Relaxed structures from a DFT study of these cases:
- an O vacancy with 2 N in place of 2 O beside it near the interface of amorphous Al2O3 on amorphous InGaZnO4
- an O vacancy near the interface of amorphous Al2O3 on amorphous InGaZnO4

They can include metastable forms and reference structures, such as a clean host or a free molecule. Learned potentials proposed many of the starting structures, and made any amorphous part.

A periodic cell (Al52Ga20In20N2O155Zn20), relaxed in r2SCAN:
269
Lattice="11 0 0 0 11 0 0 0 25.6374" pbc="T T T"
O 7.572 9.482 0.243
O 0.268 9.925 0.238
Ga 8.252 3.734 0.347
In 2.552 3.953 0.512
Zn 6.889 0.244 0.648
O 5.687 7.17 0.627
Zn 3.575 0.539 0.698
Ga 5.682 5.296 1.095
O 8.953 5.317 1.074
In 3.564 7.511 1.08
O 1.382 7.721 1.117
In 9.412 9.099 1.097
O 5.898 3.234 1.187
In 10.943 6.136 1.17
O 3.827 5.387 1.321
O 3.38 9.771 1.549
O 3.106 2.218 1.621
O 9.06 2.64 1.611
O 0.415 0.964 1.749
Zn 10.963 2.879 1.672
Zn 1.506 9.663 1.803
O 5.738 0.312 2.241
O 0.923 4.455 2.184
O 9.704 7.506 2.521
Ga 5.844 2.103 2.587
O 8.852 10.534 2.578
O 6.41 5.548 2.863
Zn 8.467 5.786 2.952
Ga 10.43 0.287 3.143
O 4.371 7.698 3.074
Ga 2.908 2.03 3.419
In 4.403 9.886 3.413
Zn 8.887 2.821 3.54
O 0.482 9.708 3.469
O 1.175 6.694 3.671
O 7.189 2.009 3.842
O 4.646 2.684 3.9
Ga 10.846 7.942 3.916
Zn 5.037 4.693 4.024
Ga 1.389 4.845 3.973
O 3.018 0.347 4.072
O 9.345 4.531 4.231
O 1.686 2.977 4.346
Zn 2.97 7.117 4.31
In 6.107 7.335 4.269
In 7.554 10.943 4.325
O 6.17 9.408 4.39
O 10.122 1.473 4.484
O 3.249 5.175 4.605
Zn 1.734 10.18 4.936
O 7.995 6.902 4.968
O 3.115 8.853 5.116
Ga 5.734 2.395 5.54
O 6.217 4.192 5.541
Zn 0.137 2.818 5.621
O 10.75 8.092 5.699
O 8.9 10.158 5.711
O 0.85 4.843 5.863
In 8.296 4.983 5.945
O 6.622 0.902 6.048
O 5.151 6.778 6.106
In 2.801 4.032 6.405
O 4.155 2.328 6.614
In 8.746 8.235 6.578
Zn 0.334 6.491 6.667
O 1.052 10.752 6.652
In 4.067 8.311 6.918
In 9.938 0.437 6.965
O 9.703 2.579 7.044
Zn 2.796 0.884 7.074
O 1.51 2.512 7.16
O 9.459 6.277 7.318
Zn 5.669 5.375 7.421
O 4.253 10.378 7.368
O 1.916 7.583 7.46
Ga 0.997 9.189 7.657
O 7.434 4.468 7.793
O 7.024 8.752 7.765
In 6.425 10.803 7.777
O 4.002 4.487 8.108
O 10.228 9.066 8.176
O 8.384 0.433 8.423
In 8.052 2.611 8.578
Ga 4.362 2.67 8.612
In 0.186 3.075 8.697
O 6.039 1.916 8.754
Zn 8.603 5.522 8.982
O 10.923 1.013 9.145
O 3.314 1.113 9.097
O 4.243 8.27 9.06
O 1.985 9.676 9.248
Ga 3.918 10.163 9.281
O 5.878 6.053 9.357
Zn 2.326 7.575 9.456
O 9.494 3.896 9.608
In 6.35 8.086 9.672
Ga 10.043 8.074 9.721
Zn 1.581 0.461 9.89
O 1.644 3.926 9.918
O 5.733 10.346 9.887
O 0.44 6.946 9.985
O 8.421 7.191 9.966
Ga 4.548 5.227 10.275
In 9.392 0.27 10.358
O 4.344 3.375 10.495
Zn 6.098 1.272 10.623
O 8.022 1.808 10.682
O 3.08 6.362 10.769
O 9.82 9.366 10.974
Ga 2.661 2.985 11.179
In 0.964 5.412 11.259
O 2.034 1.325 11.533
O 7.816 4.957 11.837
O 3.546 9.363 11.793
Zn 8.421 6.743 11.868
In 8.914 3.175 11.995
Ga 4.211 7.451 11.972
O 5.989 8.197 11.96
O 10.882 3.596 12.081
O 5.09 5.693 12.143
O 10.236 0.396 12.391
O 5.491 1.067 12.379
Zn 5.276 10.164 12.421
O 2.342 4.045 12.706
Ga 0.886 1.034 12.909
Ga 10.027 9.415 12.871
Al 6.546 5.058 13.031
O 8.598 8.135 13.075
O 0.377 5.735 13.26
O 0.628 8.434 13.255
Ga 2.42 9.17 13.297
Zn 3.896 4.697 13.542
O 3.238 7.409 13.5
Al 0.695 3.987 13.646
Ga 6.29 2.056 13.725
O 5.578 3.742 13.669
N 8.118 2.471 13.834
Ga 6.827 8.094 13.851
O 1.664 10.763 13.923
O 6.353 9.903 14.122
O 0.674 2.278 14.194
N 7.137 6.125 14.424
Al 0.612 7.034 14.38
O 9.617 10.055 14.584
In 9.23 1.049 14.786
O 3.113 9.267 15.166
O 5.41 1.426 15.332
O 3.998 5.684 15.284
Al 3.567 7.544 15.343
O 10.161 7.233 15.364
O 5.473 7.679 15.443
O 0.771 4.311 15.513
Al 8.56 6.486 15.589
O 1.863 6.79 15.583
Al 6.168 10.833 15.618
O 3.018 3.354 15.739
Al 5.711 5.838 15.741
Al 1.898 10.416 15.692
Al 1.251 2.54 15.93
Al 9.805 8.928 15.903
Al 2.38 5.072 15.991
O 8.134 8.208 16.218
O 7.785 0.238 16.264
O 2.04 1.024 16.328
Al 4.573 2.721 16.306
O 10.391 2.04 16.389
O 0.408 9.614 16.405
O 5.682 4.138 16.54
O 8.709 5 16.599
Al 9.446 3.418 16.869
Al 6.477 8.235 16.916
O 5.484 9.789 16.859
O 7.838 2.773 17.348
O 6.602 6.33 17.34
O 3.796 7.665 17.331
Al 7.13 4.416 17.497
O 2.64 10.2 17.701
Al 7.777 1.086 17.8
O 2.377 5.233 17.773
Al 4.097 9.316 17.819
O 4.219 1.972 17.879
O 1.377 2.666 18.039
Al 2.534 1.102 18.117
Al 0.892 9.589 18.123
Al 2.636 6.869 18.364
O 10.094 3.531 18.534
O 1.284 7.935 18.596
O 6.385 0.505 18.676
Al 10.807 1.836 18.743
Al 1.152 4.336 18.716
O 6.732 8.476 18.693
O 10.147 9.104 18.68
O 0.792 0.256 18.849
O 9.255 0.84 18.758
O 0.04 5.699 18.947
Al 7.163 6.759 19.097
O 7.47 4.752 19.238
O 8.903 6.788 19.316
Al 10.634 7.431 19.314
Al 5.04 1.522 19.447
Al 9.384 5.021 19.392
O 4.493 9.334 19.615
Al 9.42 10.335 19.693
Al 6.313 9.949 19.782
O 3.263 0.917 19.862
O 3.401 6.707 19.951
O 5.901 6.364 20.301
O 5.947 2.81 20.428
O 1.882 4.243 20.376
O 0.398 1.972 20.486
O 7.92 10.197 20.512
Al 0.925 0.228 20.742
Al 4.797 7.754 20.719
Al 6.092 4.619 20.793
O 2.001 9.772 20.839
O 5.478 0.361 20.882
Al 3.703 10.485 20.931
O 0.054 7.45 21.045
O 9.744 4.672 21.057
Al 2.924 5.49 21.117
O 10.374 10.448 21.126
O 6.161 8.759 21.43
Al 1.297 3.008 21.53
O 4.349 4.571 21.649
Al 6.546 1.648 21.807
Al 1.619 8.189 21.789
Al 0.037 5.783 21.914
O 3.573 8.253 21.988
Al 7.542 9.604 22.134
O 1.804 6.305 22.201
O 8.214 2.336 22.258
O 7.142 4.871 22.291
O 0.978 0.503 22.547
O 2.693 2.449 22.515
Al 8.793 4.172 22.462
O 0.487 4.018 22.686
O 3.817 10.909 22.756
Al 4.127 3.378 22.941
Al 10.566 10.265 22.902
O 6.936 0.094 22.987
O 9.018 9.08 22.99
O 5.592 2.416 23.117
O 9.754 5.941 23.16
Al 2.452 0.853 23.333
O 0.733 8.884 23.28
O 4.982 6.44 23.554
Al 4.117 7.918 23.621
Al 6.535 5.773 23.713
Al 5.307 10.824 23.727
Al 9.242 7.479 23.795
Al 8.678 1.716 23.876
O 9.972 0.533 24.198
O 9.292 3.526 24.199
O 7.539 7.177 24.187
O 5.347 9.122 24.241
Al 0.072 3.943 24.364
O 4.05 3.494 24.701
O 2.805 8.052 24.75
O 2.142 0.544 24.992
Al 5.703 2.66 25.021
Al 1.024 8.403 25.018
O 6.668 4.599 25.073
O 5.167 0.829 25.185
O 7.479 1.944 25.175
O 0.981 5.159 25.225
O 10.241 7.688 25.244
Al 6.545 8.238 25.214
O 0.558 2.58 25.358
Al 0.437 0.753 25.53

A periodic cell (Al52Ga20In20N2O155Zn20, charge +1, net moment 1 μB), relaxed in r2SCAN:
269
Lattice="11 0 0 0 11 0 0 0 25.6374" pbc="T T T"
O 7.586 9.491 0.243
Ga 8.292 3.746 0.325
O 0.279 9.924 0.255
In 2.577 3.958 0.51
Zn 6.92 0.253 0.672
Zn 3.551 0.541 0.677
O 5.706 7.193 0.651
Ga 5.701 5.312 1.085
O 8.98 5.325 1.078
In 3.586 7.524 1.088
O 1.4 7.723 1.134
In 9.419 9.095 1.085
O 5.871 3.236 1.184
In 10.959 6.145 1.157
O 3.848 5.394 1.333
O 3.098 2.203 1.64
O 9.072 2.659 1.629
O 3.355 9.815 1.601
Zn 10.976 2.896 1.652
O 0.408 0.975 1.763
Zn 1.479 9.644 1.844
O 0.934 4.473 2.175
O 5.824 0.285 2.342
O 9.666 7.526 2.544
O 8.824 10.569 2.545
Ga 5.814 2.109 2.573
O 6.419 5.573 2.869
Zn 8.466 5.796 2.934
Ga 10.398 0.304 3.133
O 4.342 7.717 3.098
Ga 2.874 2.021 3.436
Zn 8.864 2.852 3.536
O 0.427 9.718 3.503
In 4.318 9.896 3.482
O 1.095 6.715 3.708
O 7.16 2.071 3.847
O 4.621 2.692 3.889
Zn 5.014 4.703 3.97
Ga 1.357 4.871 3.962
Ga 10.766 7.964 3.974
O 2.946 0.366 4.186
O 9.353 4.547 4.247
In 7.446 10.925 4.215
O 1.654 3.002 4.345
Zn 2.913 7.127 4.276
In 6.081 7.349 4.303
O 10.101 1.448 4.542
O 6.061 9.419 4.49
O 3.228 5.191 4.561
O 7.966 6.935 5.036
Zn 1.627 10.173 5.021
O 2.999 8.837 5.143
Ga 5.771 2.42 5.491
O 6.195 4.238 5.532
Zn 0.131 2.903 5.629
O 8.792 10.086 5.628
O 10.717 8.121 5.775
O 0.853 4.875 5.884
In 8.288 5.013 5.948
O 6.706 0.948 6.028
O 5.098 6.814 6.124
In 2.811 4.037 6.346
O 4.166 2.321 6.548
In 9.807 0.517 6.676
Zn 0.324 6.508 6.719
In 8.739 8.238 6.667
O 0.883 10.737 6.733
In 3.93 8.284 6.936
Zn 2.775 0.895 7.021
O 1.527 2.508 7.141
O 9.75 2.61 7.066
Zn 5.659 5.364 7.35
O 4.229 10.387 7.315
O 9.438 6.266 7.369
O 1.813 7.617 7.596
In 6.417 10.84 7.731
O 7.444 4.439 7.793
O 7.039 8.824 7.82
Ga 0.844 9.217 7.82
O 3.999 4.494 8.036
O 8.46 0.424 8.384
In 8.084 2.577 8.509
Ga 4.379 2.688 8.496
O 10.152 8.907 8.487
O 6.06 1.894 8.62
In 0.291 3.08 8.731
Zn 8.534 5.563 8.998
O 3.304 1.164 9.057
O 4.214 8.311 9.062
Ga 3.864 10.21 9.192
O 5.944 6.079 9.269
O 1.955 9.744 9.289
O 10.913 1.169 9.511
O 9.508 3.89 9.588
Zn 2.253 7.576 9.576
In 6.31 8.121 9.628
O 5.625 10.435 9.942
Zn 1.616 0.516 9.993
O 1.695 3.933 10.006
Ga 10.009 7.945 10.084
O 8.325 7.104 10.207
Ga 4.691 5.232 10.287
In 9.329 0.199 10.399
O 4.535 3.358 10.381
O 0.493 6.937 10.418
Zn 5.994 1.482 10.543
O 7.928 1.783 10.697
O 3.199 6.335 10.741
Ga 2.842 2.997 11.171
O 9.745 9.376 11.284
O 2.163 1.361 11.621
In 9.312 3.089 11.569
In 1.23 5.328 11.636
O 3.345 9.259 11.737
Zn 7.51 6.391 11.93
Ga 4.206 7.449 11.94
O 5.437 5.871 12.006
O 5.896 8.417 11.959
Zn 5.025 10.237 12.042
O 5.038 1.144 12.175
O 0.149 3.497 12.268
O 8.155 4.629 12.307
O 10 1.008 12.471
O 2.869 4.165 12.592
Ga 0.842 1.248 12.872
Ga 9.796 8.964 13.094
O 8.275 7.818 13.237
Ga 2.261 9.089 13.247
Zn 4.424 4.888 13.415
O 0.518 8.238 13.375
O 3.229 7.319 13.462
O 0.317 5.55 13.59
Ga 5.412 1.921 13.688
O 6.033 3.576 13.785
Ga 6.655 8.516 13.774
O 1.477 10.731 13.788
Al 7.731 4.185 13.944
O 6.254 10.287 14.026
Al 10.972 3.857 14.081
O 0.769 2.252 14.385
Al 0.571 6.929 14.583
O 9.539 10.017 14.585
N 9.186 3.296 14.691
In 9.462 1.132 14.818
N 7.438 5.685 14.969
O 3.062 9.23 15.046
O 5.715 7.67 15.22
O 4.14 5.677 15.274
Al 3.591 7.508 15.275
O 5.227 1.448 15.426
Al 1.907 10.468 15.539
O 1.941 6.713 15.623
O 10.223 7.304 15.637
Al 6.183 10.939 15.666
O 3.042 3.375 15.767
O 0.609 4.206 15.911
Al 5.786 5.809 15.897
Al 2.397 5.018 16.013
Al 1.358 2.466 16.099
Al 8.661 6.58 16.053
Al 9.855 9.042 16.08
O 7.809 0.391 16.178
O 2.265 0.975 16.3
O 8.197 8.331 16.362
O 0.484 9.726 16.362
Al 4.542 2.803 16.482
O 10.556 1.824 16.637
Al 9.67 3.46 16.661
O 5.726 4.14 16.733
O 5.521 9.763 16.79
Al 6.543 8.278 16.961
O 8.85 5.104 17.053
O 3.912 7.654 17.244
O 8.008 2.783 17.355
O 6.612 6.455 17.398
Al 7.244 4.318 17.634
Al 7.861 1.115 17.808
O 2.468 5.202 17.784
O 2.751 10.173 17.751
Al 4.186 9.291 17.855
O 4.274 1.978 17.976
O 1.546 2.603 18.044
Al 1.012 9.604 18.074
Al 2.62 1.04 18.168
Al 2.715 6.855 18.32
O 10.282 3.533 18.479
O 1.364 7.942 18.515
O 10.192 9.108 18.536
Al 10.854 1.786 18.61
O 6.438 0.506 18.65
Al 1.14 4.296 18.659
O 6.761 8.532 18.733
O 0.871 0.225 18.824
O 9.292 0.789 18.773
O 0.109 5.744 18.873
Al 9.455 5.041 19.239
Al 7.198 6.804 19.162
Al 10.701 7.443 19.247
O 7.464 4.774 19.324
O 8.946 6.831 19.259
Al 5.101 1.516 19.508
O 4.549 9.329 19.643
Al 9.467 10.284 19.669
Al 6.367 9.973 19.829
O 3.326 0.89 19.913
O 3.452 6.724 19.925
O 1.873 4.25 20.345
O 0.432 1.938 20.428
O 5.945 6.399 20.359
O 5.996 2.811 20.459
O 7.985 10.176 20.534
Al 0.962 0.219 20.713
Al 6.145 4.633 20.808
Al 4.835 7.765 20.756
O 2.045 9.759 20.84
O 5.561 0.359 20.9
O 9.761 4.726 20.957
O 0.099 7.48 20.981
Al 3.735 10.459 20.961
Al 2.942 5.481 21.066
O 10.443 10.373 21.087
Al 1.286 3.001 21.483
O 6.192 8.784 21.476
O 4.372 4.579 21.637
Al 6.601 1.667 21.835
Al 0.05 5.797 21.826
Al 1.645 8.186 21.775
O 3.601 8.255 22.006
O 1.817 6.295 22.156
Al 7.584 9.62 22.163
O 8.266 2.35 22.26
O 7.188 4.868 22.308
Al 8.87 4.202 22.412
O 0.996 0.495 22.524
O 2.687 2.472 22.508
O 0.429 3.986 22.641
O 3.853 10.933 22.768
Al 4.137 3.384 22.93
Al 10.605 10.258 22.879
O 6.982 0.113 23.021
O 9.06 9.089 23.005
O 5.607 2.414 23.132
O 9.784 5.957 23.101
Al 2.462 0.868 23.314
O 0.762 8.871 23.279
O 5.023 6.451 23.584
Al 4.146 7.923 23.638
Al 6.577 5.774 23.718
Al 5.34 10.841 23.746
Al 9.279 7.476 23.783
Al 8.71 1.732 23.882
O 10.003 0.54 24.195
O 9.315 3.55 24.213
O 7.578 7.179 24.203
Al 0.103 3.94 24.341
O 5.366 9.135 24.257
O 4.06 3.493 24.696
O 2.833 8.064 24.771
O 2.141 0.541 24.973
Al 5.716 2.664 25.027
Al 1.049 8.408 25.02
O 6.69 4.615 25.098
O 5.192 0.826 25.229
O 7.504 1.961 25.185
O 1.008 5.157 25.21
O 10.271 7.678 25.244
Al 6.566 8.239 25.214
O 0.578 2.584 25.361
Al 0.441 0.753 25.523

A periodic cell (Al52Ga20In20N2O155Zn20, charge +1, net moment 1 μB), relaxed in r2SCAN:
269
Lattice="11 0 0 0 11 0 0 0 25.6374" pbc="T T T"
O 7.582 9.488 0.248
O 0.275 9.93 0.244
Ga 8.261 3.732 0.358
In 2.563 3.959 0.521
O 5.694 7.177 0.634
Zn 6.916 0.251 0.674
Zn 3.572 0.546 0.7
Ga 5.692 5.302 1.097
O 8.967 5.312 1.085
In 3.574 7.515 1.082
O 1.394 7.728 1.127
In 9.42 9.104 1.101
O 5.91 3.235 1.195
In 10.952 6.144 1.179
O 3.839 5.39 1.335
O 3.12 2.22 1.63
O 9.067 2.636 1.627
O 3.385 9.79 1.567
Zn 10.969 2.886 1.675
O 0.42 0.969 1.765
Zn 1.508 9.668 1.81
O 0.933 4.458 2.188
O 5.804 0.304 2.306
O 9.699 7.515 2.529
Ga 5.848 2.113 2.597
O 8.844 10.554 2.569
O 6.415 5.553 2.869
Zn 8.473 5.79 2.955
Ga 10.42 0.297 3.148
O 4.368 7.702 3.079
Ga 2.905 2.036 3.425
In 4.391 9.888 3.434
Zn 8.894 2.825 3.55
O 0.469 9.714 3.471
O 1.153 6.695 3.681
O 7.186 2.047 3.865
O 4.642 2.696 3.904
Ga 10.835 7.954 3.927
Zn 5.025 4.704 4.011
Ga 1.383 4.848 3.976
O 3.026 0.365 4.107
O 9.359 4.532 4.241
Zn 2.953 7.122 4.292
In 6.104 7.335 4.271
In 7.508 10.947 4.283
O 1.681 2.982 4.352
O 6.136 9.406 4.446
O 10.122 1.456 4.527
O 3.241 5.183 4.611
Zn 1.718 10.2 4.929
O 7.995 6.903 4.966
O 3.081 8.855 5.106
Ga 5.736 2.412 5.532
O 6.198 4.215 5.549
Zn 0.138 2.846 5.622
O 10.747 8.107 5.715
O 8.854 10.146 5.678
O 0.846 4.845 5.872
In 8.287 4.987 5.938
O 6.634 0.925 6.049
O 5.143 6.781 6.106
In 2.797 4.045 6.409
O 4.151 2.347 6.617
In 8.734 8.236 6.574
O 1.018 10.767 6.643
Zn 0.32 6.489 6.669
In 9.905 0.459 6.872
In 4.039 8.307 6.896
Zn 2.785 0.89 7.052
O 9.702 2.601 7.052
O 1.51 2.521 7.169
O 9.446 6.27 7.324
O 4.244 10.378 7.345
Zn 5.664 5.373 7.4
O 1.896 7.581 7.45
Ga 0.96 9.184 7.619
In 6.418 10.781 7.737
O 7.425 4.455 7.788
O 7.018 8.743 7.76
O 3.997 4.496 8.138
O 10.203 9.066 8.181
O 8.385 0.429 8.391
In 8.024 2.582 8.525
Ga 4.347 2.658 8.601
O 6.023 1.899 8.735
In 0.174 3.071 8.698
Zn 8.561 5.529 8.973
O 4.227 8.261 9.039
O 3.304 1.102 9.09
O 10.905 1.036 9.184
O 1.97 9.671 9.213
Ga 3.903 10.157 9.248
O 5.884 6.041 9.358
Zn 2.306 7.591 9.44
O 9.438 3.869 9.625
In 6.327 8.079 9.651
Ga 10.044 8.074 9.721
Zn 1.567 0.443 9.871
O 1.619 3.927 9.927
O 5.719 10.323 9.871
O 0.432 6.939 9.984
O 8.414 7.202 9.963
Ga 4.51 5.209 10.21
In 9.374 0.243 10.336
O 4.329 3.358 10.49
Zn 6.059 1.235 10.579
O 7.98 1.757 10.69
O 3.068 6.357 10.747
O 9.861 9.369 10.989
Ga 2.645 2.966 11.168
In 1.006 5.438 11.271
O 2 1.312 11.522
In 8.939 3.252 11.77
O 7.814 4.986 11.844
O 3.52 9.334 11.775
Zn 8.401 6.787 11.856
Ga 4.192 7.426 11.965
O 5.975 8.174 11.969
O 10.875 3.609 12.098
O 5.06 5.67 12.131
O 5.376 1.033 12.314
O 10.17 0.418 12.446
Zn 5.251 10.117 12.39
O 2.352 4.021 12.706
Ga 0.862 1.029 12.902
Ga 10.019 9.412 12.89
Al 6.526 5.092 13.008
O 8.58 8.153 13.086
O 0.411 5.739 13.264
O 0.619 8.433 13.267
Ga 2.408 9.168 13.29
Zn 3.903 4.684 13.542
O 3.224 7.402 13.498
N 8.055 2.235 13.582
Al 0.71 3.991 13.647
Ga 6.134 1.995 13.652
O 5.629 3.734 13.667
Ga 6.813 8.106 13.862
O 1.648 10.763 13.919
O 6.349 9.934 14.098
O 0.664 2.276 14.189
N 7.14 6.113 14.422
Al 0.625 7.034 14.393
O 9.612 10.034 14.611
In 9.29 1.025 14.804
O 3.123 9.277 15.15
O 5.391 1.425 15.312
O 4.01 5.686 15.271
Al 3.573 7.554 15.338
O 10.168 7.22 15.373
O 5.488 7.689 15.427
O 0.796 4.32 15.503
Al 8.56 6.485 15.589
O 1.877 6.799 15.598
Al 6.172 10.835 15.611
O 3.029 3.354 15.733
Al 5.718 5.841 15.741
Al 1.905 10.419 15.691
Al 1.255 2.553 15.924
Al 9.822 8.909 15.933
Al 2.397 5.079 15.992
O 7.785 0.282 16.236
O 8.139 8.205 16.221
O 2.019 1.029 16.334
O 10.353 2.088 16.323
Al 4.572 2.724 16.32
O 0.423 9.612 16.41
O 5.683 4.138 16.535
O 8.704 4.985 16.582
Al 9.44 3.425 16.931
Al 6.484 8.232 16.925
O 5.5 9.791 16.853
O 7.821 2.773 17.337
O 6.604 6.329 17.338
O 3.823 7.674 17.325
Al 7.121 4.423 17.507
O 2.654 10.203 17.693
Al 7.782 1.086 17.804
O 2.417 5.234 17.775
Al 4.116 9.326 17.826
O 4.219 1.967 17.882
O 1.352 2.675 18.038
Al 2.53 1.095 18.126
Al 0.91 9.588 18.13
Al 2.668 6.876 18.365
O 10.056 3.497 18.582
O 1.302 7.927 18.587
O 6.391 0.502 18.672
O 9.272 0.827 18.744
Al 1.199 4.347 18.727
O 6.746 8.475 18.696
O 10.161 9.095 18.671
Al 10.813 1.84 18.814
O 0.808 0.26 18.861
O 0.044 5.675 18.916
Al 7.177 6.759 19.109
O 7.479 4.757 19.239
O 8.919 6.784 19.318
Al 10.655 7.416 19.307
Al 9.391 5.016 19.414
Al 5.046 1.52 19.457
O 4.507 9.335 19.616
Al 9.434 10.323 19.694
Al 6.325 9.948 19.793
O 3.27 0.913 19.868
O 3.416 6.71 19.957
O 5.912 6.363 20.308
O 5.955 2.811 20.433
O 1.903 4.248 20.386
O 0.419 1.968 20.52
O 7.934 10.203 20.515
Al 4.813 7.755 20.73
Al 0.946 0.218 20.76
Al 6.095 4.619 20.811
O 2.017 9.764 20.837
O 5.49 0.36 20.884
Al 3.719 10.48 20.944
O 0.08 7.434 21.034
O 9.762 4.676 21.074
Al 2.943 5.498 21.134
O 10.39 10.441 21.125
O 6.178 8.762 21.427
Al 1.318 3.018 21.551
O 4.361 4.57 21.663
Al 6.557 1.648 21.818
Al 1.634 8.186 21.795
Al 0.054 5.786 21.936
O 3.591 8.262 21.993
Al 7.555 9.608 22.141
O 1.823 6.31 22.217
O 8.223 2.34 22.264
O 7.151 4.874 22.3
O 2.706 2.446 22.527
Al 8.802 4.177 22.475
O 0.995 0.485 22.559
O 0.509 4.029 22.701
O 3.835 10.913 22.768
Al 10.575 10.261 22.908
O 6.947 0.097 22.992
Al 4.138 3.376 22.957
O 9.029 9.082 22.995
O 5.601 2.409 23.13
O 9.767 5.947 23.172
Al 2.465 0.85 23.344
O 0.738 8.874 23.282
O 4.991 6.445 23.556
Al 4.129 7.925 23.629
Al 6.544 5.778 23.724
Al 5.322 10.831 23.745
Al 9.251 7.483 23.806
Al 8.691 1.72 23.883
O 9.982 0.535 24.201
O 9.304 3.53 24.206
O 7.548 7.181 24.196
O 5.36 9.126 24.246
Al 0.082 3.95 24.377
O 4.062 3.493 24.714
O 2.817 8.064 24.758
O 2.146 0.548 25.001
Al 5.714 2.659 25.035
Al 1.034 8.406 25.024
O 6.677 4.605 25.084
O 5.185 0.826 25.215
O 7.493 1.949 25.185
O 0.993 5.166 25.236
Al 6.555 8.243 25.222
O 10.251 7.691 25.255
O 0.565 2.584 25.369
Al 0.441 0.757 25.538
